Relaxed structures from a DFT study of CH3CH2C adsorbed on Mo(321)

They can include metastable forms and reference structures, such as a clean host or a free molecule. Learned potentials proposed many of the starting structures, and made any amorphous part.

A slab (C3H5Mo66), relaxed in rev-vdW-DF2 with the first 30 atoms held:
74
Lattice="9.9571 0 0 -1.9914 11.1768 0 0 0 25" pbc="T T F"
Mo 0 0 6
Mo 7.966 1.863 6
Mo 5.974 3.726 6
Mo 3.983 5.588 6
Mo 1.991 7.451 6
Mo 0 9.314 6
Mo 2.987 0.532 6.841
Mo 0.996 2.395 6.841
Mo 8.961 4.258 6.841
Mo 6.97 6.121 6.841
Mo 4.978 7.983 6.841
Mo 2.987 9.846 6.841
Mo 5.974 1.065 7.683
Mo 3.983 2.927 7.683
Mo 1.991 4.79 7.683
Mo 0 6.653 7.683
Mo 7.966 8.516 7.683
Mo 5.974 10.379 7.683
Mo 8.961 1.597 8.525
Mo 6.97 3.46 8.525
Mo 4.978 5.322 8.525
Mo 2.987 7.185 8.525
Mo 0.996 9.048 8.525
Mo -0.996 10.911 8.525
Mo 3.983 0.266 9.366
Mo 1.991 2.129 9.366
Mo 0 3.992 9.366
Mo 7.966 5.854 9.366
Mo 5.974 7.717 9.366
Mo 3.983 9.58 9.366
Mo 6.993 0.785 10.217
Mo 5.002 2.648 10.211
Mo 3.001 4.52 10.226
Mo 1.008 6.38 10.192
Mo -0.976 8.237 10.222
Mo 6.991 10.109 10.216
Mo 0.042 1.305 11.073
Mo 8.008 3.164 11.065
Mo 6.025 5.041 11.065
Mo 4.018 6.882 11.077
Mo 2.028 8.755 11.07
Mo 0.034 10.622 11.068
Mo 3.016 1.835 11.917
Mo 1.039 3.713 11.902
Mo -0.963 5.578 11.906
Mo 7.017 7.449 11.89
Mo 5.013 9.276 11.915
Mo 3.024 11.155 11.909
Mo 7.991 0.511 12.77
Mo 6.018 2.375 12.779
Mo 4.077 4.197 12.759
Mo 1.982 6.121 12.776
Mo 0.027 7.976 12.774
Mo 7.988 9.852 12.784
Mo 0.964 1.088 13.496
Mo 8.97 2.93 13.483
Mo 6.966 4.814 13.467
Mo 4.896 6.612 13.542
Mo 2.941 8.588 13.506
Mo 0.961 10.388 13.486
Mo 3.942 1.562 14.236
Mo -0.126 5.326 14.227
Mo 7.904 7.167 14.223
Mo 5.935 9.001 14.223
Mo 3.958 10.891 14.23
Mo 2.111 3.536 14.277
C 3.284 5.43 14.411
C 3.051 5.261 15.891
H 2.294 4.395 16.127
H 1.489 6.77 16.111
H 3.972 4.931 16.401
H 3.122 7.325 16.539
C 2.432 6.467 16.601
H 2.228 6.249 17.659

A slab (C3H5Mo66), relaxed in rev-vdW-DF2 with the first 30 atoms held:
74
Lattice="9.9571 0 0 -1.9914 11.1768 0 0 0 25" pbc="T T F"
Mo 0 0 6
Mo 7.966 1.863 6
Mo 5.974 3.726 6
Mo 3.983 5.588 6
Mo 1.991 7.451 6
Mo 0 9.314 6
Mo 2.987 0.532 6.841
Mo 0.996 2.395 6.841
Mo 8.961 4.258 6.841
Mo 6.97 6.121 6.841
Mo 4.978 7.983 6.841
Mo 2.987 9.846 6.841
Mo 5.974 1.065 7.683
Mo 3.983 2.927 7.683
Mo 1.991 4.79 7.683
Mo 0 6.653 7.683
Mo 7.966 8.516 7.683
Mo 5.974 10.379 7.683
Mo 8.961 1.597 8.525
Mo 6.97 3.46 8.525
Mo 4.978 5.322 8.525
Mo 2.987 7.185 8.525
Mo 0.996 9.048 8.525
Mo -0.996 10.911 8.525
Mo 3.983 0.266 9.366
Mo 1.991 2.129 9.366
Mo 0 3.992 9.366
Mo 7.966 5.854 9.366
Mo 5.974 7.717 9.366
Mo 3.983 9.58 9.366
Mo 6.993 0.784 10.21
Mo 4.993 2.657 10.226
Mo 3.001 4.518 10.195
Mo 1.014 6.374 10.221
Mo -0.975 8.246 10.216
Mo 6.993 10.099 10.217
Mo 0.043 1.299 11.064
Mo 8.017 3.178 11.064
Mo 6.009 5.019 11.08
Mo 4.017 6.891 11.07
Mo 2.025 8.758 11.068
Mo 0.042 10.619 11.074
Mo 3.031 1.851 11.905
Mo 1.028 3.714 11.907
Mo -0.95 5.588 11.891
Mo 7.005 7.414 11.912
Mo 5.015 9.292 11.908
Mo 3.015 11.147 11.916
Mo 8.009 0.51 12.779
Mo 6.072 2.329 12.754
Mo 3.975 4.258 12.788
Mo 2.019 6.111 12.777
Mo 0.024 7.991 12.783
Mo 7.991 9.825 12.772
Mo 1.002 1.064 13.482
Mo 8.959 2.952 13.463
Mo 6.883 4.751 13.542
Mo 4.931 6.728 13.502
Mo 2.952 8.526 13.487
Mo 0.963 10.401 13.497
Mo 1.86 3.461 14.224
Mo -0.067 5.305 14.223
Mo 7.923 7.137 14.221
Mo 5.947 9.027 14.23
Mo 3.939 10.875 14.236
Mo 4.103 1.675 14.275
C 5.29 3.551 14.415
C 5.047 3.376 15.895
H 4.212 2.577 16.113
H 6.783 2.132 16.318
H 4.544 4.274 16.296
C 6.255 2.994 16.753
H 6.962 3.837 16.789
H 5.947 2.744 17.779

A slab (C3H5Mo66), relaxed in rev-vdW-DF2 with the first 30 atoms held:
74
Lattice="9.9571 0 0 -1.9914 11.1768 0 0 0 25" pbc="T T F"
Mo 0 0 6
Mo 7.966 1.863 6
Mo 5.974 3.726 6
Mo 3.983 5.588 6
Mo 1.991 7.451 6
Mo 0 9.314 6
Mo 2.987 0.532 6.841
Mo 0.996 2.395 6.841
Mo 8.961 4.258 6.841
Mo 6.97 6.121 6.841
Mo 4.978 7.983 6.841
Mo 2.987 9.846 6.841
Mo 5.974 1.065 7.683
Mo 3.983 2.927 7.683
Mo 1.991 4.79 7.683
Mo 0 6.653 7.683
Mo 7.966 8.516 7.683
Mo 5.974 10.379 7.683
Mo 8.961 1.597 8.525
Mo 6.97 3.46 8.525
Mo 4.978 5.322 8.525
Mo 2.987 7.185 8.525
Mo 0.996 9.048 8.525
Mo -0.996 10.911 8.525
Mo 3.983 0.266 9.366
Mo 1.991 2.129 9.366
Mo 0 3.992 9.366
Mo 7.966 5.854 9.366
Mo 5.974 7.717 9.366
Mo 3.983 9.58 9.366
Mo 6.992 0.787 10.214
Mo 5.003 2.651 10.207
Mo 3.003 4.524 10.224
Mo 1.011 6.383 10.198
Mo -0.978 8.235 10.222
Mo 6.99 10.101 10.213
Mo 0.038 1.303 11.075
Mo 8.011 3.162 11.065
Mo 6.019 5.046 11.07
Mo 4.023 6.88 11.072
Mo 2.027 8.758 11.071
Mo 0.034 10.617 11.064
Mo 3.015 1.823 11.908
Mo 1.043 3.713 11.914
Mo -0.954 5.57 11.911
Mo 7.005 7.44 11.912
Mo 5.016 9.275 11.916
Mo 3.023 11.165 11.899
Mo 4.078 4.182 12.749
Mo 7.982 0.516 12.766
Mo 6.023 2.381 12.776
Mo 2.003 6.132 12.801
Mo 0.023 7.967 12.779
Mo 7.985 9.861 12.787
Mo 0.943 1.056 13.498
Mo 8.964 2.926 13.494
Mo 6.988 4.812 13.468
Mo 2.937 8.616 13.473
Mo 0.954 10.395 13.492
Mo 4.893 6.595 13.586
Mo 3.939 1.548 14.22
Mo 2.057 3.519 14.216
Mo -0.093 5.317 14.24
Mo 7.921 7.164 14.227
Mo 5.948 9.049 14.223
Mo 3.964 10.904 14.23
C 3.276 5.352 14.416
H 4.583 6.743 15.583
C 3.78 5.89 15.731
H 5.198 4.298 16.163
H 2.988 6.47 16.235
C 4.427 4.885 16.686
H 3.667 4.187 17.073
H 4.893 5.398 17.54

A slab (C3H5Mo66), relaxed in rev-vdW-DF2 with the first 30 atoms held:
74
Lattice="9.9571 0 0 -1.9914 11.1768 0 0 0 25" pbc="T T F"
Mo 0 0 6
Mo 7.966 1.863 6
Mo 5.974 3.726 6
Mo 3.983 5.588 6
Mo 1.991 7.451 6
Mo 0 9.314 6
Mo 2.987 0.532 6.841
Mo 0.996 2.395 6.841
Mo 8.961 4.258 6.841
Mo 6.97 6.121 6.841
Mo 4.978 7.983 6.841
Mo 2.987 9.846 6.841
Mo 5.974 1.065 7.683
Mo 3.983 2.927 7.683
Mo 1.991 4.79 7.683
Mo 0 6.653 7.683
Mo 7.966 8.516 7.683
Mo 5.974 10.379 7.683
Mo 8.961 1.597 8.525
Mo 6.97 3.46 8.525
Mo 4.978 5.322 8.525
Mo 2.987 7.185 8.525
Mo 0.996 9.048 8.525
Mo -0.996 10.911 8.525
Mo 3.983 0.266 9.366
Mo 1.991 2.129 9.366
Mo 0 3.992 9.366
Mo 7.966 5.854 9.366
Mo 5.974 7.717 9.366
Mo 3.983 9.58 9.366
Mo 6.99 0.788 10.213
Mo 5 2.649 10.215
Mo 3.011 4.514 10.209
Mo 1.011 6.387 10.222
Mo -0.981 8.246 10.194
Mo 6.988 10.098 10.223
Mo 0.034 1.304 11.064
Mo 8.003 3.166 11.075
Mo 6.019 5.025 11.065
Mo 4.027 6.908 11.071
Mo 2.032 8.744 11.071
Mo 0.035 10.621 11.071
Mo 3.022 1.85 11.902
Mo 1.024 3.687 11.907
Mo -0.949 5.575 11.912
Mo 7.01 7.432 11.91
Mo 5.013 9.302 11.912
Mo 3.023 11.137 11.918
Mo 7.984 0.548 12.787
Mo 5.99 2.379 12.766
Mo 4.03 4.245 12.777
Mo 2.082 6.05 12.754
Mo 0.008 7.994 12.788
Mo 7.987 9.83 12.778
Mo 0.953 1.081 13.492
Mo 8.911 2.919 13.498
Mo 6.974 4.79 13.495
Mo 4.997 6.673 13.469
Mo 0.944 10.475 13.479
Mo 2.909 8.461 13.584
Mo 3.962 1.592 14.231
Mo 1.947 3.417 14.222
Mo 0.07 5.381 14.219
Mo 7.875 7.18 14.24
Mo 5.932 9.027 14.226
Mo 3.956 10.912 14.223
C 1.27 7.236 14.408
H 2.655 8.521 15.601
C 1.766 7.757 15.729
H 0.293 9.346 15.982
H 2.251 6.955 16.313
C 0.744 8.523 16.568
H -0.074 7.848 16.873
H 1.204 8.953 17.47

A slab (C3H5Mo66), relaxed in rev-vdW-DF2 with the first 30 atoms held:
74
Lattice="9.9571 0 0 -1.9914 11.1768 0 0 0 25" pbc="T T F"
Mo 0 0 6
Mo 7.966 1.863 6
Mo 5.974 3.726 6
Mo 3.983 5.588 6
Mo 1.991 7.451 6
Mo 0 9.314 6
Mo 2.987 0.532 6.841
Mo 0.996 2.395 6.841
Mo 8.961 4.258 6.841
Mo 6.97 6.121 6.841
Mo 4.978 7.983 6.841
Mo 2.987 9.846 6.841
Mo 5.974 1.065 7.683
Mo 3.983 2.927 7.683
Mo 1.991 4.79 7.683
Mo 0 6.653 7.683
Mo 7.966 8.516 7.683
Mo 5.974 10.379 7.683
Mo 8.961 1.597 8.525
Mo 6.97 3.46 8.525
Mo 4.978 5.322 8.525
Mo 2.987 7.185 8.525
Mo 0.996 9.048 8.525
Mo -0.996 10.911 8.525
Mo 3.983 0.266 9.366
Mo 1.991 2.129 9.366
Mo 0 3.992 9.366
Mo 7.966 5.854 9.366
Mo 5.974 7.717 9.366
Mo 3.983 9.58 9.366
Mo 6.993 0.789 10.222
Mo 5.005 2.652 10.221
Mo 3.003 4.512 10.212
Mo 1.009 6.368 10.2
Mo -0.979 8.243 10.207
Mo 6.99 10.099 10.226
Mo 4.001 6.895 11.022
Mo 0.034 1.301 11.074
Mo 7.996 3.178 11.088
Mo 6.008 5.036 11.087
Mo 2.023 8.755 11.068
Mo 0.035 10.629 11.07
Mo 3.026 1.833 11.902
Mo 1.031 3.694 11.908
Mo -0.958 5.571 11.907
Mo 7.016 7.432 11.897
Mo 5.006 9.276 11.914
Mo 3.035 11.155 11.911
Mo 0.098 7.987 12.731
Mo 7.989 0.501 12.79
Mo 5.999 2.395 12.786
Mo 4.006 4.237 12.752
Mo 2.032 6.102 12.753
Mo 7.984 9.821 12.79
Mo 0.955 1.074 13.495
Mo 8.932 2.956 13.481
Mo 4.899 6.643 13.519
Mo 2.979 8.546 13.477
Mo 0.964 10.418 13.492
Mo 6.933 4.862 13.571
Mo 3.958 1.562 14.221
Mo 1.981 3.423 14.205
Mo -0.022 5.336 14.219
Mo 8.024 7.161 14.237
Mo 3.986 10.88 14.234
Mo 5.941 8.962 14.254
C 6.215 6.635 15.133
C 5.967 6.293 16.596
H 5.65 5.236 16.67
H 3.935 7.071 16.759
H 6.911 6.364 17.168
H 5.198 8.251 17.176
C 4.911 7.188 17.254
H 4.798 6.947 18.322
